Relaxed surfaces of CaPb2Sb2 (R-3m)

Miller indices refer to the conventional cell with roughly a = 4.5 Å, c = 28.4 Å. A slab's termination, or an adsorbate's site, needn't be the most stable one. Unless it was free, the lattice is the bulk crystal's, which may come from another functional.

A (0001) slab (2 Ca, 4 Pb and 4 Sb atoms), relaxed in r2SCAN:
10
Lattice="4.5153 0 0 -2.2577 3.9104 0 0 0 31.4773" pbc="T T F"
Pb 0 0 7.504
Sb 2.258 1.303 9.064
Ca 0 2.607 10.976
Sb 0 0 12.888
Pb 2.258 1.303 14.438
Pb 0 2.607 17.039
Sb 0 0 18.59
Ca 2.258 1.303 20.501
Sb 0 2.607 22.413
Pb 0 0 23.973
